Relaxed surfaces of Ti2CrRh (P4/mmm)

Miller indices refer to the conventional cell with roughly a = 3.0 Å, c = 6.2 Å. A slab's termination, or an adsorbate's site, needn't be the most stable one. Unless it was free, the lattice is the bulk crystal's, which may come from another functional.

A (110) slab (4 Cr, 4 Rh and 8 Ti atoms, net moment 6.8 μB), relaxed in RPBE:
16
Lattice="4.3441 0 0 0 6.2522 0 0 0 21.2161" pbc="T T F"
Ti 0 1.556 7.332
Ti 0 4.696 7.332
Cr 2.172 0 7.409
Rh 2.172 3.126 7.492
Cr 0 0 9.429
Ti 2.172 1.506 9.536
Rh 0 3.126 9.521
Ti 2.172 4.747 9.536
Ti 0 1.506 11.68
Rh 2.172 3.126 11.696
Ti 0 4.747 11.68
Cr 2.172 0 11.787
Rh 0 3.126 13.724
Cr 0 0 13.807
Ti 2.172 1.556 13.884
Ti 2.172 4.696 13.884

A (110) slab with Cl added as an adsorbate (1 Cl, 8 Cr, 8 Rh and 16 Ti atoms, net moment 12.6 μB), relaxed in RPBE with the first 16 atoms held:
33
Lattice="4.3441 6.2522 0 -4.3441 6.2522 0 0 0 21.2161" pbc="T T F"
Ti 0 1.556 6.082
Ti 0 4.696 6.082
Ti 0 7.808 6.082
Ti 0 10.948 6.082
Rh -2.172 3.126 6.242
Rh 2.172 3.126 6.242
Cr -2.172 6.252 6.159
Cr 2.172 6.252 6.159
Cr 0 0 8.179
Cr 0 6.252 8.179
Rh 0 3.126 8.271
Ti -2.172 4.747 8.286
Ti 2.172 4.747 8.286
Ti -2.172 7.758 8.286
Ti 2.172 7.758 8.286
Rh 0 9.378 8.271
Ti -0.002 1.502 10.439
Rh -2.172 3.138 10.44
Ti 0 4.744 10.426
Ti 0 7.761 10.426
Rh -2.172 9.366 10.44
Ti -0.002 11.002 10.439
Cr 2.175 6.252 10.521
Cr -2.18 6.252 10.585
Rh -0.01 3.157 12.455
Cr 0.03 6.252 12.498
Cr 4.281 6.252 12.55
Rh -0.01 9.347 12.455
Ti 2.194 4.706 12.63
Ti 2.194 7.798 12.63
Ti -2.185 4.666 12.685
Ti -2.185 7.838 12.685
Cl -2.938 6.252 14.504

A (110) slab with Cl added as an adsorbate (1 Cl, 8 Cr, 8 Rh and 16 Ti atoms, net moment 11.7 μB), relaxed in RPBE with the first 16 atoms held:
33
Lattice="4.3441 6.2522 0 -4.3441 6.2522 0 0 0 21.2161" pbc="T T F"
Ti 0 1.556 6.082
Ti 0 4.696 6.082
Ti 0 7.808 6.082
Ti 0 10.948 6.082
Rh -2.172 3.126 6.242
Rh 2.172 3.126 6.242
Cr -2.172 6.252 6.159
Cr 2.172 6.252 6.159
Cr 0 0 8.179
Cr 0 6.252 8.179
Rh 0 3.126 8.271
Ti -2.172 4.747 8.286
Ti 2.172 4.747 8.286
Ti -2.172 7.758 8.286
Ti 2.172 7.758 8.286
Rh 0 9.378 8.271
Ti -0.007 1.498 10.435
Rh -2.172 3.133 10.427
Ti 0.007 4.754 10.435
Ti 0.007 7.75 10.435
Rh -2.172 9.371 10.427
Ti -0.007 11.006 10.435
Cr 2.172 6.252 10.538
Cr -2.172 6.252 10.562
Rh 0 3.126 12.455
Rh 0 9.378 12.455
Ti -2.172 4.593 12.622
Cr 0.014 6.252 12.558
Cr 4.33 6.252 12.558
Ti -2.172 7.911 12.622
Ti 2.172 4.747 12.652
Ti 2.172 7.758 12.652
Cl -2.172 6.251 14.463

A (110) slab with OH added as an adsorbate (8 Cr, 1 H, 1 O, 8 Rh and 16 Ti atoms, net moment 13 μB), relaxed in RPBE with the first 16 atoms held:
34
Lattice="4.3441 6.2522 0 -4.3441 6.2522 0 0 0 21.2161" pbc="T T F"
Ti 0 1.556 6.082
Ti 0 4.696 6.082
Ti 0 7.808 6.082
Ti 0 10.948 6.082
Rh -2.172 3.126 6.242
Rh 2.172 3.126 6.242
Cr -2.172 6.252 6.159
Cr 2.172 6.252 6.159
Cr 0 0 8.179
Cr 0 6.252 8.179
Rh 0 3.126 8.271
Ti -2.172 4.747 8.286
Ti 2.172 4.747 8.286
Ti -2.172 7.758 8.286
Ti 2.172 7.758 8.286
Rh 0 9.378 8.271
Ti 0 1.505 10.441
Rh 2.172 3.137 10.445
Ti 0.002 4.741 10.424
Ti 0.002 7.763 10.424
Rh 2.172 9.368 10.445
Ti 0 10.999 10.441
Cr -2.179 6.252 10.518
Cr 2.177 6.252 10.578
Rh 0.015 3.157 12.47
Cr -0.057 6.252 12.487
Rh 0.015 9.347 12.47
Ti -2.186 4.689 12.636
Cr -4.247 6.252 12.553
Ti -2.186 7.815 12.636
Ti 2.191 4.7 12.68
Ti 2.191 7.804 12.68
O 2.874 6.252 13.943
H 3.071 6.253 14.894

A (110) slab (8 Cr, 8 Rh and 16 Ti atoms, net moment 13.8 μB), relaxed in RPBE with the first 16 atoms held:
32
Lattice="4.3441 6.2522 0 -4.3441 6.2522 0 0 0 21.2161" pbc="T T F"
Ti 0 1.556 6.082
Ti 0 4.696 6.082
Ti 0 7.808 6.082
Ti 0 10.948 6.082
Rh -2.172 3.126 6.242
Rh 2.172 3.126 6.242
Cr -2.172 6.252 6.159
Cr 2.172 6.252 6.159
Cr 0 0 8.179
Cr 0 6.252 8.179
Rh 0 3.126 8.271
Ti -2.172 4.747 8.286
Ti 2.172 4.747 8.286
Ti -2.172 7.758 8.286
Ti 2.172 7.758 8.286
Rh 0 9.378 8.271
Ti 0.002 1.506 10.43
Rh -2.171 3.125 10.448
Rh 2.173 3.127 10.448
Ti 0 4.746 10.431
Ti 0 7.759 10.431
Ti 0.002 10.998 10.43
Cr -2.172 6.252 10.537
Cr 2.173 6.252 10.538
Rh 0.003 3.128 12.476
Rh 0.002 9.377 12.476
Ti -2.173 4.694 12.638
Ti 2.176 4.693 12.636
Cr -4.339 6.252 12.553
Cr 0.001 6.252 12.554
Ti -2.173 7.81 12.638
Ti 2.176 7.811 12.636
